Relaxed point defects in YCuZr2O6 (R-3m)

Each is one defect in a periodic cell, named by the atoms that it adds and removes. Nearby atoms may have rearranged, and its site needn't be the most stable one. Unless it was free, the lattice is the bulk crystal's, which may come from another functional.

Y in place of one O atom (Cu9O53Y10Zr18, charge +1), loosely relaxed in r2SCAN:
90
Lattice="-10.6953 0 0 -5.3476 9.2624 0 -1.7825 -1.0292 -11.7437" pbc="T T T"
Y -8.936 -0.997 -11.716
Y -7.144 2.08 -11.709
Y -5.344 -0.993 -11.592
Y -14.194 2.04 -11.551
O -14.231 6.16 -10.856
O -9.016 3.057 -10.759
O -10.751 6.181 -10.771
O -7.134 6.396 -10.776
O -10.917 0.027 -10.694
O -7.122 0.053 -10.717
O -5.288 3.025 -10.744
O -12.468 3.204 -10.743
O -3.4 -0.056 -10.547
O -5.353 5.113 -9.375
O -8.923 5.136 -9.343
O -14.292 8.262 -9.33
O -7.171 2.143 -9.205
O -12.489 5.251 -9.163
O -10.703 8.223 -9.146
O -10.802 2.133 -8.995
O -3.461 2.098 -9.038
Zr -7.129 6.001 -8.811
Zr -14.313 6.223 -8.78
Zr -7.145 0.033 -8.686
Zr -10.608 0.095 -8.708
Zr -8.977 3.127 -8.723
Zr -5.329 3.092 -8.691
Zr -10.693 6.17 -8.714
Zr -12.496 3.323 -8.568
Zr -3.696 0.065 -8.504
O -16.249 7.256 -7.883
O -1.747 0.212 -7.75
O -8.513 7.255 -7.802
O -8.907 0.994 -7.701
O -5.398 1.103 -7.678
O -7.12 4.18 -7.68
O -14.38 4.301 -7.698
O -10.59 4.33 -7.65
O -12.628 7.285 -7.713
Y -6.915 7.783 -6.118
Cu -8.915 1.056 -5.892
Cu -11.318 3.789 -5.893
Cu -13.818 3.977 -5.878
Cu -7.096 4.164 -5.867
Cu -12.364 7.327 -5.889
Cu -5.447 0.264 -5.837
Cu -12.537 1.799 -5.786
Cu -9.843 7.443 -5.594
Cu -14.611 6.422 -5.511
O -1.6 0.187 -4.787
O -8.327 6.862 -4.532
O -5.319 7.072 -4.332
O -8.92 1.111 -4.093
O -5.514 1.262 -4.079
O -7.088 4.13 -4.054
O -10.632 4.22 -4.063
O -3.675 4.209 -4.019
O -12.613 7.173 -4.042
Zr -10.599 2.167 -3.141
Zr -12.481 5.084 -3.146
Zr -8.874 5.205 -3.13
Zr -7.175 8.226 -3.082
Zr -10.858 8.379 -3.127
Zr -7.141 2.119 -3.016
Zr -3.736 2.127 -3.036
Zr -5.353 5.185 -2.965
Zr -14.3 8.232 -3.047
O -3.586 0.005 -2.907
O -12.518 2.862 -2.941
O -10.598 6.358 -2.667
O -10.754 0.02 -2.61
O -7.226 0.033 -2.554
O -8.912 3.155 -2.519
O -14.304 6.22 -2.454
O -5.385 3.155 -2.367
O -7.071 6.24 -2.437
O -10.766 2.155 -1.07
O -12.425 5 -1.136
O -3.5 2.023 -0.986
O -8.908 5.197 -1.043
O -14.281 8.283 -0.992
O -7.255 8.339 -0.985
O -10.671 8.401 -1.009
O -7.182 2.056 -0.936
O -5.353 5.188 -0.856
Y -10.751 0.064 -0.241
Y -10.684 6.235 -0.179
Y -8.98 3.154 -0.056
Y -14.243 6.188 -0.041
Y -7.164 6.233 -0.024

Y in place of one O atom (Cu9O53Y10Zr18, charge +3), loosely relaxed in r2SCAN:
90
Lattice="-10.6953 0 0 -5.3476 9.2624 0 -1.7825 -1.0292 -11.7437" pbc="T T T"
Y -10.694 2.021 -11.71
Y -7.115 2.043 -11.73
Y -8.879 5.132 -11.679
Y -16.017 5.194 -11.593
O -12.494 3.1 -10.851
O -7.201 -0.05 -10.752
O -10.696 6.135 -10.808
O -10.777 -0.156 -10.671
O -3.339 -0.116 -10.681
O -8.892 3.07 -10.743
O -5.334 3.14 -10.749
O -14.206 6.166 -10.728
O -7.09 6.336 -10.612
O -10.72 2.044 -9.265
O -3.578 2.05 -9.295
O -12.419 5.101 -9.253
O -10.696 8.232 -9.302
O -7.089 2.033 -9.223
O -8.916 5.154 -9.195
O -5.287 5.189 -9.048
O -14.261 8.144 -8.978
Zr -12.483 3.076 -8.796
Zr -10.698 6.156 -8.781
Zr -7.131 -0.024 -8.743
Zr -10.559 0.057 -8.685
Zr -3.713 0.078 -8.726
Zr -8.913 3.07 -8.723
Zr -5.326 3.086 -8.725
Zr -7.128 6.028 -8.624
Zr -14.094 6.076 -8.574
O -6.131 7.667 -7.85
O -5.337 1.009 -7.687
O -8.914 1.087 -7.705
O -14.142 3.992 -7.713
O -10.684 4.07 -7.706
O -7.151 4.076 -7.678
O -12.295 7.135 -7.708
O -12.562 0.878 -7.616
O -8.77 7.422 -7.628
Cu -10.09 7.44 -5.963
Y -7.301 8.411 -6.038
Cu -5.303 0.9 -5.866
Cu -8.863 1.022 -5.894
Cu -12.67 2.097 -5.915
Cu -10.859 4.018 -5.907
Cu -7.082 4.011 -5.871
Cu -14.109 4.291 -5.877
Cu -12.558 7.055 -5.885
Cu -15.135 6.72 -5.806
O -5.845 7.584 -4.672
O -8.852 7.572 -4.438
O -1.85 0.997 -4.294
O -8.848 1.014 -4.091
O -5.309 1.027 -4.055
O -7.07 3.973 -4.069
O -10.747 4.072 -4.099
O -3.537 3.988 -4.037
O -12.375 7.211 -4.044
Zr -10.696 2.047 -3.069
Zr -12.514 5.146 -3.114
Zr -10.627 8.236 -3.076
Zr -14.159 8.276 -3.121
Zr -7.104 2.02 -3.001
Zr -3.527 2.026 -2.995
Zr -8.879 5.035 -3.016
Zr -5.354 5.005 -3.024
Zr -7.124 8.207 -3.013
O -14.433 6.245 -2.93
O -7.124 6.154 -2.716
O -10.687 -0.039 -2.595
O -8.925 3.049 -2.558
O -10.552 6.163 -2.619
O -7.088 -0.022 -2.517
O -3.495 -0.004 -2.462
O -12.448 3.027 -2.508
O -5.317 3.036 -2.425
O -12.573 5.225 -1.107
O -14.217 8.133 -1.061
O -10.661 2.034 -1.01
O -8.822 5.095 -0.987
O -5.304 5.198 -0.976
O -10.66 8.223 -1.005
O -7.161 2.029 -0.946
O -3.526 2.029 -0.89
O -7.096 8.144 -0.949
Y -15.999 9.22 -0.219
Y -10.682 6.173 -0.1
Y -12.466 9.192 -0.053
Y -12.454 3.081 -0.047
Y -8.88 9.224 -0.003

Y in place of one O atom (Cu9O53Y10Zr18, charge +5), loosely relaxed in r2SCAN:
90
Lattice="-10.6953 0 0 -5.3476 9.2624 0 -1.7825 -1.0292 -11.7437" pbc="T T T"
Y -7.128 2.055 -11.732
Y -12.471 5.135 -11.675
Y -7.149 8.222 -11.738
O -5.333 3.067 -10.858
O -10.713 -0.004 -10.753
O -7.075 -0.042 -10.769
O -3.602 -0.008 -10.835
O -12.492 3.045 -10.828
O -14.297 6.148 -10.754
O -10.533 6.122 -10.656
O -7.254 6.07 -10.675
O -8.91 3.274 -10.623
O -3.571 2.043 -9.378
O -10.721 2.045 -9.162
O -7.099 2.031 -9.225
O -12.474 5.087 -9.23
O -5.347 5.071 -9.16
O -14.253 8.22 -9.239
O -7.17 8.235 -9.192
O -10.65 8.238 -9.082
Zr -3.566 0.074 -8.816
Zr -12.541 3.029 -8.813
Zr -5.292 3.033 -8.829
Zr -10.694 -0.025 -8.741
Zr -7.125 -0.033 -8.749
Zr -8.907 2.889 -8.658
Zr -14.263 6.143 -8.743
Zr -10.816 6.225 -8.676
Zr -6.998 6.229 -8.7
O -8.89 6.528 -7.809
O -8.889 0.982 -7.695
O -12.571 1.05 -7.716
O -5.273 1.103 -7.692
O -14.233 4.004 -7.722
O -16.034 7.199 -7.719
O -12.504 7.154 -7.702
O -10.391 4.25 -7.617
O -7.43 4.205 -7.622
Cu -6.572 3.552 -5.984
Cu -11.373 3.776 -5.991
Y -8.882 5.159 -6.041
Cu -8.853 1.031 -5.88
Cu -5.281 1.077 -5.898
Cu -1.94 1.079 -5.92
Cu -14.178 4 -5.922
Cu -16.002 7.192 -5.904
Cu -12.513 7.199 -5.886
Cu -8.987 8.493 -5.472
O -8.788 6.839 -4.598
O -10.518 4.121 -4.329
O -7.277 4.154 -4.328
O -5.401 0.998 -4.106
O -8.875 1.051 -4.078
O -1.799 1.052 -4.127
O -3.54 4.109 -4.123
O -5.322 7.188 -4.101
O -12.538 7.265 -4.081
Zr -3.574 2.046 -3.115
Zr -10.657 2.062 -3.067
Zr -5.33 5.142 -3.095
Zr -12.492 5.179 -3.061
Zr -7.049 8.232 -3.096
Zr -7.162 2.059 -3.018
Zr -8.922 5.139 -2.972
Zr -14.275 8.228 -3.029
Zr -10.819 8.252 -3.003
O -3.582 -0.167 -2.737
O -5.397 3.102 -2.683
O -10.663 6.194 -2.671
O -10.699 0.014 -2.605
O -12.424 3.121 -2.61
O -7.148 6.161 -2.574
O -7.156 0.025 -2.452
O -8.903 3.117 -2.5
O -14.266 6.15 -2.539
O -3.604 1.995 -1.108
O -7.107 8.249 -1.051
O -10.663 2.022 -1.016
O -5.351 5.098 -1.044
O -12.436 5.189 -1.025
O -14.31 8.212 -0.973
O -10.694 8.194 -0.957
O -7.113 2.098 -0.943
O -8.947 5.164 -0.947
Y -12.473 3.073 -0.157
Y -7.116 6.175 -0.196
Y -3.578 6.148 -0.059
Y -8.894 9.222 -0.073
Y -8.914 3.092 -0.005
Y -12.489 9.255 0.001

Y in place of one O atom (Cu9O53Y10Zr18, charge -1), loosely relaxed in r2SCAN:
90
Lattice="-10.6953 0 0 -5.3476 9.2624 0 -1.7825 -1.0292 -11.7437" pbc="T T T"
Y -16.019 5.145 -11.71
Y -14.246 8.22 -11.727
Y -10.602 8.209 -11.532
O -5.232 3.04 -10.854
O -10.809 -0.117 -10.803
O -12.437 3.083 -10.824
O -14.191 6.182 -10.761
O -7.065 -0.058 -10.733
O -3.515 0.189 -10.691
O -8.826 3.307 -10.747
O -7.373 6.198 -10.676
O -10.621 6.074 -10.623
O -10.566 1.922 -9.423
O -7.052 2.032 -9.367
O -5.441 5.177 -9.428
O -14.327 8.328 -9.275
O -10.562 8.272 -9.108
O -3.49 2.292 -9.022
O -12.609 5.05 -9.007
O -7.275 8.266 -9.036
Zr -8.815 2.889 -8.792
Zr -12.233 3.017 -8.811
Zr -5.346 3.15 -8.757
Zr -10.78 -0.072 -8.741
Zr -7.078 -0.008 -8.693
Zr -14.352 6.237 -8.712
Zr -3.559 0.29 -8.566
Zr -10.914 6.273 -8.588
Zr -7.075 6.25 -8.633
O -10.437 4.022 -8.042
O -8.981 6.168 -7.935
O -7.256 4.093 -7.775
O -12.616 7.305 -7.835
O -8.822 1.073 -7.684
O -12.314 1.204 -7.689
O -5.382 1.182 -7.675
O -16.051 7.182 -7.702
O -4.117 4.448 -7.537
Cu -12.596 5.348 -6.248
Y -9.886 4.719 -6.029
Cu -4.931 0.227 -5.891
Cu -2.142 0.313 -5.901
Cu -8.827 1.151 -5.877
Cu -6.97 4.022 -5.939
Cu -6.272 7.477 -5.881
Cu -8.809 7.614 -5.853
Cu -3.876 4.125 -5.815
Cu -11.312 7.25 -5.717
O -8.631 5.93 -4.868
O -8.876 1.033 -4.087
O -1.636 1.143 -4.068
O -10.513 3.943 -4.116
O -6.893 3.949 -4.099
O -3.659 3.927 -4.058
O -5.231 7.231 -4.124
O -5.392 1.118 -4.035
O -12.499 7.368 -4.034
Zr -6.928 8.316 -3.214
Zr -3.512 1.961 -3.105
Zr -10.642 2.066 -3.075
Zr -8.805 5.048 -3.059
Zr -5.28 5.097 -3.06
Zr -12.377 5.198 -3.148
Zr -14.23 8.178 -3.066
Zr -10.81 8.345 -3.086
O -3.516 -0.244 -2.996
Zr -7.002 2.07 -2.96
O -10.553 6.217 -2.755
O -14.184 6.09 -2.655
O -7.104 6.209 -2.614
O -10.625 0.008 -2.495
O -8.781 3.062 -2.469
O -12.441 3.176 -2.536
O -7.157 0.053 -2.392
O -5.27 3.075 -2.348
O -3.471 1.841 -1.071
O -12.385 5.269 -1.053
O -10.644 2.073 -1.02
O -8.911 5.154 -0.961
O -5.297 5.203 -1.004
O -14.286 8.138 -0.978
O -10.579 8.267 -0.98
O -7.193 8.327 -1.05
O -7.065 2.072 -0.839
Y -12.429 3.122 -0.193
Y -7.13 6.241 -0.239
Y -0.054 0.002 -0.059
Y -8.868 3.081 -0.035
Y -5.262 3.077 -0.023
Y -10.643 6.211 -0.038

Y in place of one O atom (Cu9O53Y10Zr18, charge -3), relaxed in r2SCAN:
90
Lattice="-10.6953 0 0 -5.3476 9.2624 0 -1.7825 -1.0292 -11.7437" pbc="T T T"
Y -14.303 8.224 -11.725
Y -7.219 8.206 -11.714
Y -12.415 5.181 -11.62
Y -10.645 8.18 -11.621
O -10.806 -0.055 -10.806
O -7.078 -0.105 -10.8
O -5.333 3.03 -10.812
O -12.6 3.054 -10.757
O -8.961 3.283 -10.782
O -3.607 0.146 -10.725
O -7.161 6.043 -10.679
O -10.412 6.126 -10.662
O -14.279 6.168 -10.737
O -7.238 1.968 -9.461
O -10.727 1.999 -9.371
O -12.37 5.209 -9.357
O -14.318 8.288 -9.303
O -10.583 8.243 -9.094
O -7.246 8.249 -9.095
O -5.17 5 -9.028
O -3.647 2.243 -8.946
Zr -7.133 -0.068 -8.758
Zr -8.984 2.888 -8.8
Zr -10.777 -0.026 -8.747
Zr -5.603 2.979 -8.698
Zr -12.469 3.142 -8.677
Zr -14.161 6.182 -8.649
Zr -6.859 6.216 -8.644
Zr -3.594 0.245 -8.525
Zr -10.812 6.277 -8.467
O -7.45 4.096 -7.996
O -8.782 6.378 -7.965
O -5.643 1.08 -7.775
O -10.401 4.114 -7.82
O -12.564 7.302 -7.763
O -8.931 1.041 -7.697
O -12.356 1.14 -7.71
O -15.964 7.269 -7.695
O -13.541 4.442 -7.409
Y -8.535 5.156 -6.12
Cu -3.834 3.473 -6.045
Cu -2.563 1.007 -5.921
Cu -8.923 1.07 -5.886
Cu -4.894 1.284 -5.874
Cu -11.27 4.75 -5.926
Cu -5.707 6.216 -5.921
Cu -11.527 7.063 -5.76
Cu -9.274 8.172 -5.779
Cu -6.053 3.847 -5.583
O -8.433 6.729 -4.564
O -7.758 3.806 -4.452
O -8.949 1.035 -4.077
O -1.695 1.077 -4.122
O -10.729 3.976 -4.139
O -3.404 4.203 -4.056
O -5.242 7.213 -4.137
O -12.589 7.459 -4.112
O -5.666 0.979 -3.978
Zr -3.612 2.032 -3.311
Zr -5.121 5.234 -3.158
Zr -7.114 8.166 -3.221
Zr -10.766 2.027 -3.055
Zr -7.229 2.086 -3.055
Zr -12.401 5.118 -3.13
O -3.606 -0.209 -2.994
Zr -8.936 5.087 -3.029
Zr -14.305 8.24 -3.022
Zr -10.926 8.356 -3.046
O -5.479 3.204 -2.803
O -10.603 6.259 -2.833
O -10.744 -0.042 -2.554
O -7.072 6.034 -2.58
O -12.519 3.079 -2.505
O -14.152 6.212 -2.491
O -9.004 3.087 -2.385
O -7.286 0.057 -2.318
O -3.697 1.907 -1.18
O -7.208 8.249 -1.109
O -10.752 1.982 -0.974
O -5.234 5.104 -1.029
O -12.332 5.207 -1.044
O -8.98 5.19 -0.971
O -10.665 8.217 -0.966
O -7.133 2.133 -0.919
O -14.376 8.186 -0.908
Y -1.835 3.078 -0.183
Y -7.09 6.169 -0.245
Y -5.338 3.068 -0.073
Y -8.989 3.091 -0.01
Y -14.208 6.137 -0.027

Y in place of one O atom (Cu9O53Y10Zr18, charge +2, atomic moments summing to 0.7 μB), relaxed in r2SCAN:
90
Lattice="-10.6953 0 0 -5.3476 9.2624 0 -1.7825 -1.0292 -11.7437" pbc="T T T"
Y -8.944 -1.002 -11.714
Y -7.139 2.076 -11.713
Y -5.337 -1.001 -11.614
Y -14.195 2.046 -11.578
O -14.257 6.162 -10.857
O -5.291 3.038 -10.76
O -10.742 6.175 -10.781
O -7.133 6.392 -10.758
O -10.89 -0.001 -10.686
O -7.128 0.043 -10.738
O -8.99 3.059 -10.749
O -12.47 3.182 -10.743
O -3.376 -0.055 -10.577
O -5.358 5.108 -9.359
O -8.926 5.141 -9.316
O -14.26 8.241 -9.289
O -7.142 2.12 -9.194
O -12.504 5.248 -9.211
O -10.689 8.224 -9.183
O -10.788 2.12 -9.02
O -3.477 2.098 -9.044
Zr -7.136 6.005 -8.798
Zr -14.325 6.201 -8.791
Zr -7.135 0.019 -8.715
Zr -10.589 0.084 -8.703
Zr -8.967 3.122 -8.723
Zr -5.327 3.099 -8.719
Zr -10.711 6.167 -8.734
Zr -3.663 0.057 -8.565
Zr -12.482 3.313 -8.579
O -16.265 7.258 -7.869
O -8.546 7.278 -7.755
O -1.737 0.225 -7.745
O -8.895 1 -7.701
O -5.373 1.039 -7.673
O -7.118 4.168 -7.682
O -14.36 4.304 -7.7
O -10.633 4.312 -7.668
O -12.534 7.263 -7.691
Y -6.92 7.813 -6.101
Cu -8.906 1.078 -5.893
Cu -11.326 3.768 -5.886
Cu -13.853 3.954 -5.889
Cu -7.079 4.151 -5.869
Cu -12.44 7.249 -5.882
Cu -5.354 0.703 -5.838
Cu -12.579 1.786 -5.849
Cu -9.89 7.592 -5.622
Cu -14.732 6.244 -5.505
O -1.629 0.222 -4.758
O -8.423 6.958 -4.527
O -5.336 7.103 -4.35
O -8.901 1.104 -4.092
O -5.493 1.197 -4.051
O -7.087 4.126 -4.059
O -10.636 4.216 -4.076
O -12.584 7.199 -4.062
O -3.668 4.2 -4.038
Zr -10.598 2.159 -3.135
Zr -12.468 5.091 -3.133
Zr -8.888 5.203 -3.118
Zr -14.3 8.235 -3.054
Zr -7.174 8.236 -3.063
Zr -7.158 2.115 -2.994
Zr -3.705 2.122 -3.017
Zr -5.36 5.171 -2.97
Zr -10.84 8.364 -3.05
O -12.509 2.88 -2.914
O -3.585 0.009 -2.838
O -10.615 6.336 -2.656
O -10.746 0.023 -2.617
O -7.216 0.029 -2.529
O -8.91 3.154 -2.529
O -14.303 6.218 -2.492
O -7.09 6.234 -2.477
O -5.376 3.135 -2.39
O -10.747 2.15 -1.066
O -12.435 5.012 -1.127
O -3.493 2.032 -0.973
O -8.911 5.187 -1.035
O -14.28 8.27 -1.005
O -7.233 8.32 -0.975
O -10.677 8.37 -0.988
O -7.185 2.062 -0.932
O -5.362 5.185 -0.88
Y -10.733 0.055 -0.243
Y -14.251 6.186 -0.055
Y -10.687 6.213 -0.131
Y -8.973 3.148 -0.027
Y -7.162 6.226 -0.019

Y in place of one O atom (Cu9O53Y10Zr18, charge +4, atomic moments summing to 0.6 μB), loosely relaxed in r2SCAN:
90
Lattice="-10.6953 0 0 -5.3476 9.2624 0 -1.7825 -1.0292 -11.7437" pbc="T T T"
Y -10.699 2.022 -11.714
Y -7.12 2.044 -11.733
Y -8.885 5.137 -11.679
Y -10.668 8.204 -11.737
Y -16.033 5.188 -11.609
O -12.501 3.097 -10.854
O -10.702 6.14 -10.812
O -10.778 -0.152 -10.665
O -3.353 -0.103 -10.665
O -7.203 -0.047 -10.746
O -8.899 3.076 -10.739
O -5.335 3.132 -10.744
O -14.212 6.173 -10.743
O -7.101 6.336 -10.61
O -10.727 2.052 -9.262
O -3.577 2.067 -9.255
O -12.434 5.108 -9.297
O -10.709 8.224 -9.274
O -7.101 2.04 -9.219
O -8.929 5.16 -9.182
O -5.292 5.189 -9.079
O -14.261 8.145 -8.979
Zr -12.481 3.093 -8.805
Zr -10.717 6.144 -8.787
Zr -7.137 -0.013 -8.735
Zr -10.564 0.059 -8.68
Zr -3.722 0.084 -8.708
Zr -8.92 3.074 -8.718
Zr -5.34 3.085 -8.719
Zr -14.114 6.083 -8.672
Zr -7.133 6.036 -8.621
O -6.078 7.635 -7.832
O -5.354 1.01 -7.686
O -8.924 1.085 -7.705
O -14.148 4.053 -7.696
O -10.717 4.082 -7.712
O -7.142 4.091 -7.682
O -12.334 7.105 -7.687
O -12.543 0.853 -7.615
O -8.742 7.437 -7.628
Cu -9.994 7.463 -5.996
Y -7.257 8.379 -6.04
Cu -5.306 0.898 -5.867
Cu -8.876 1.035 -5.893
Cu -12.544 1.997 -5.937
Cu -10.863 4.007 -5.914
Cu -7.076 4.02 -5.873
Cu -14.137 4.174 -5.875
Cu -12.474 7.101 -5.88
Cu -15.129 6.66 -5.648
O -5.795 7.562 -4.657
O -8.846 7.567 -4.425
O -1.827 0.989 -4.28
O -8.855 1.012 -4.089
O -5.308 1.025 -4.057
O -7.072 3.983 -4.069
O -3.548 3.985 -4.058
O -10.752 4.071 -4.108
O -12.383 7.224 -4.066
Zr -10.699 2.049 -3.074
Zr -12.508 5.143 -3.116
Zr -10.624 8.246 -3.074
Zr -14.163 8.289 -3.104
Zr -7.111 2.024 -3.013
Zr -3.534 2.024 -2.993
Zr -8.881 5.037 -3.03
Zr -5.366 5.007 -3.016
Zr -7.125 8.215 -3.004
O -14.429 6.244 -2.95
O -7.127 6.161 -2.71
O -10.687 -0.04 -2.583
O -8.927 3.054 -2.564
O -10.568 6.163 -2.626
O -7.086 -0.018 -2.511
O -3.497 -0.002 -2.462
O -12.458 3.037 -2.515
O -5.319 3.037 -2.427
O -12.58 5.227 -1.109
O -14.222 8.136 -1.057
O -10.67 2.038 -1.015
O -7.164 2.038 -0.955
O -8.828 5.099 -0.996
O -5.308 5.2 -0.973
O -10.658 8.226 -1.008
O -3.533 2.031 -0.897
O -7.103 8.155 -0.95
Y -16.004 9.227 -0.21
Y -12.462 3.084 -0.053
Y -10.682 6.167 -0.127
Y -12.469 9.209 -0.075

Y in place of one O atom (Cu9O53Y10Zr18, charge -4, atomic moments summing to 0.6 μB), loosely relaxed in r2SCAN:
90
Lattice="-10.6953 0 0 -5.3476 9.2624 0 -1.7825 -1.0292 -11.7437" pbc="T T T"
Y -14.297 8.226 -11.727
Y -7.218 8.19 -11.706
Y -12.416 5.178 -11.632
Y -10.641 8.179 -11.617
O -10.815 -0.069 -10.811
O -7.068 -0.095 -10.813
O -12.597 3.049 -10.757
O -5.329 3.022 -10.806
O -8.95 3.285 -10.778
O -3.596 0.134 -10.723
O -7.168 6.048 -10.69
O -10.431 6.124 -10.687
O -14.275 6.175 -10.744
O -7.234 1.969 -9.452
O -10.711 1.992 -9.395
O -12.373 5.207 -9.37
O -14.299 8.316 -9.333
O -5.179 5.001 -9.053
O -10.597 8.241 -9.112
O -7.245 8.247 -9.066
O -3.644 2.232 -8.942
Zr -7.131 -0.067 -8.767
Zr -10.774 -0.024 -8.751
Zr -8.983 2.897 -8.791
Zr -5.601 2.984 -8.68
Zr -12.466 3.142 -8.674
Zr -14.168 6.182 -8.654
Zr -6.841 6.225 -8.607
Zr -3.608 0.238 -8.494
Zr -10.829 6.271 -8.463
O -8.819 6.322 -8.064
O -7.443 4.086 -7.98
O -5.629 1.071 -7.776
O -10.441 4.084 -7.834
O -12.58 7.307 -7.765
O -8.933 1.048 -7.694
O -12.324 1.15 -7.711
O -15.911 7.275 -7.736
O -13.586 4.447 -7.449
Cu -3.866 3.494 -6.054
Y -8.535 5.247 -6.126
Cu -8.918 1.073 -5.884
Cu -2.573 1.067 -5.927
Cu -4.901 1.319 -5.87
Cu -11.274 4.744 -5.911
Cu -5.792 6.259 -5.912
Cu -11.471 7.061 -5.758
Cu -9.264 8.199 -5.802
Cu -6.097 3.851 -5.604
O -7.772 3.839 -4.451
O -8.46 6.736 -4.494
O -8.942 1.032 -4.077
O -1.687 1.083 -4.108
O -10.722 3.956 -4.094
O -5.244 7.198 -4.143
O -12.578 7.479 -4.124
O -5.633 0.993 -3.958
O -3.407 4.186 -4.048
Zr -3.608 2.012 -3.331
Zr -5.115 5.224 -3.157
Zr -7.113 8.145 -3.219
Zr -12.397 5.092 -3.128
Zr -10.924 8.35 -3.056
O -3.598 -0.217 -3.002
Zr -10.766 2.019 -3.042
Zr -7.226 2.091 -3.049
Zr -8.94 5.081 -3.031
Zr -14.295 8.235 -3.027
O -5.494 3.21 -2.788
O -10.618 6.251 -2.813
O -10.734 -0.057 -2.558
O -7.059 6.027 -2.565
O -12.517 3.072 -2.488
O -14.146 6.209 -2.503
O -8.987 3.07 -2.374
O -7.281 0.063 -2.324
O -3.696 1.902 -1.179
O -7.207 8.247 -1.111
O -10.748 1.975 -0.967
O -5.219 5.102 -1.027
O -12.344 5.198 -1.033
O -8.978 5.179 -0.969
O -10.664 8.219 -0.972
O -7.128 2.129 -0.907
O -14.364 8.18 -0.913
Y -1.835 3.069 -0.172
Y -7.085 6.169 -0.236
Y -5.328 3.065 -0.072
Y -8.985 3.086 -0.005
Y -14.212 6.136 -0.005

Y in place of one Cu atom (Cu8O54Y10Zr18, charge +2), loosely relaxed in r2SCAN:
90
Lattice="-10.6953 0 0 -5.3476 9.2624 0 -1.7825 -1.0292 -11.7437" pbc="T T T"
Y -5.356 -1.007 -11.694
Y -8.894 5.168 -11.726
Y -8.902 -1.011 -11.649
O -3.536 -0.038 -10.768
O -8.829 3.029 -10.753
O -5.37 3.037 -10.792
O -12.469 3.07 -10.806
O -10.753 6.195 -10.849
O -7.072 6.204 -10.8
O -10.719 0.062 -10.708
O -7.129 0.185 -10.687
O -14.306 6.13 -10.727
O -8.951 5.195 -9.369
O -3.535 2.017 -9.318
O -14.241 8.23 -9.277
O -10.732 8.254 -9.276
O -12.48 5.121 -9.207
O -10.677 2.193 -9.09
O -5.427 5.067 -9.073
O -7.132 8.231 -9.148
O -7.116 2.257 -8.833
Zr -5.221 3.02 -8.766
Zr -12.533 3.058 -8.775
Zr -10.774 6.231 -8.849
Zr -7.133 6.218 -8.77
Zr -10.675 0.029 -8.686
Zr -3.572 -0.046 -8.725
Zr -7.16 0.067 -8.674
Zr -8.927 3.198 -8.715
Zr -14.283 6.192 -8.708
O -8.951 0.935 -7.662
O -5.244 0.991 -7.69
O -12.502 1.062 -7.694
O -14.229 4.036 -7.691
O -15.988 7.239 -7.695
O -12.508 7.238 -7.707
O -9.016 7.179 -7.638
O -10.543 4.432 -7.456
O -7.625 4.597 -7.346
Y -9.202 5.752 -6.075
Cu -8.929 0.995 -5.859
Cu -5.348 1.139 -5.89
Cu -12.395 1.252 -5.896
Cu -11.348 3.761 -5.865
Cu -14.109 4.03 -5.881
Cu -15.966 7.202 -5.887
Cu -12.484 7.153 -5.902
Cu -6.931 4.044 -5.772
O -8.963 6.884 -4.245
O -8.917 1.055 -4.055
O -5.358 1.126 -4.093
O -1.695 1.072 -4.098
O -3.538 4.112 -4.078
O -10.648 4.182 -4.147
O -12.407 7.113 -4.105
O -5.331 7.183 -4.085
O -7.06 4.085 -3.985
Zr -3.537 2.035 -3.077
Zr -7.1 2.038 -3.029
Zr -10.664 2.055 -3.027
Zr -12.458 5.132 -3.017
Zr -5.32 5.151 -3.021
Zr -14.236 8.234 -3.016
Zr -10.703 8.187 -3.031
Zr -7.08 8.212 -3.033
Zr -8.889 5.143 -2.887
O -3.552 -0.099 -2.764
O -7.102 -0.044 -2.637
O -10.676 -0.031 -2.513
O -12.442 3.091 -2.543
O -8.897 3.1 -2.498
O -5.294 3.095 -2.486
O -14.231 6.188 -2.516
O -7.117 6.191 -2.505
O -10.68 6.174 -2.417
O -10.666 2.047 -0.987
O -7.125 1.996 -0.997
O -3.525 1.964 -1.048
O -12.494 5.117 -0.969
O -5.347 5.183 -0.989
O -14.196 8.269 -0.969
O -10.707 8.311 -0.968
O -7.159 8.269 -0.991
O -8.879 5.151 -0.879
Y -5.329 3.101 -0.153
Y -12.461 3.053 -0.051
Y -10.68 0.007 -0.043
Y -8.882 3.089 -0.003
Y -14.257 6.166 -0.046
Y -10.724 6.174 -0.025
